Relaxed surfaces of Sc3Sb2S (P-3m1)

Miller indices refer to the conventional cell with roughly a = 4.0 Å, c = 9.9 Å. A slab's termination, or an adsorbate's site, needn't be the most stable one. Unless it was free, the lattice is the bulk crystal's, which may come from another functional.

A (10-12) slab with H2O added as an adsorbate (H2OS6Sb12Sc18), relaxed in RPBE with the first 24 atoms held:
39
Lattice="8.0395 0 0 0 12.2263 0 0 0 20.8971" pbc="T T F"
Sb 2.01 10.483 6.043
Sb 6.03 10.483 6.043
Sb 2.01 6.13 6.073
Sb 6.03 6.13 6.073
Sc 0 8.319 6.259
Sc 4.02 8.319 6.259
S 2.01 2.147 6.506
S 6.03 2.147 6.506
Sc 0 4.019 6.551
Sc 4.02 4.019 6.551
Sc 0 0.294 6.675
Sc 4.02 0.294 6.675
Sb 0 8.405 9.066
Sb 4.02 8.405 9.066
S 0 0.166 9.199
S 4.02 0.166 9.199
Sc 2.01 1.981 9.229
Sc 6.03 1.981 9.229
Sc 2.01 6.279 9.199
Sc 6.03 6.279 9.199
Sc 2.01 10.577 9.169
Sc 6.03 10.577 9.169
Sb 0 4.153 9.332
Sb 4.02 4.153 9.332
Sc 0 0.036 11.718
Sc 4.016 0.022 11.713
Sc 0.001 8.55 11.843
Sc 4.014 8.568 11.838
S 2.005 10.414 11.895
S 6.032 10.414 11.894
Sc 4.015 4.242 12.126
Sc 0.034 4.249 12.239
Sb 2.024 2.064 12.339
Sb 6.014 2.066 12.34
Sb 2.027 6.45 12.306
Sb 6.011 6.45 12.317
O 7.839 4.275 14.594
H 7.246 5.044 14.72
H 7.274 3.497 14.771
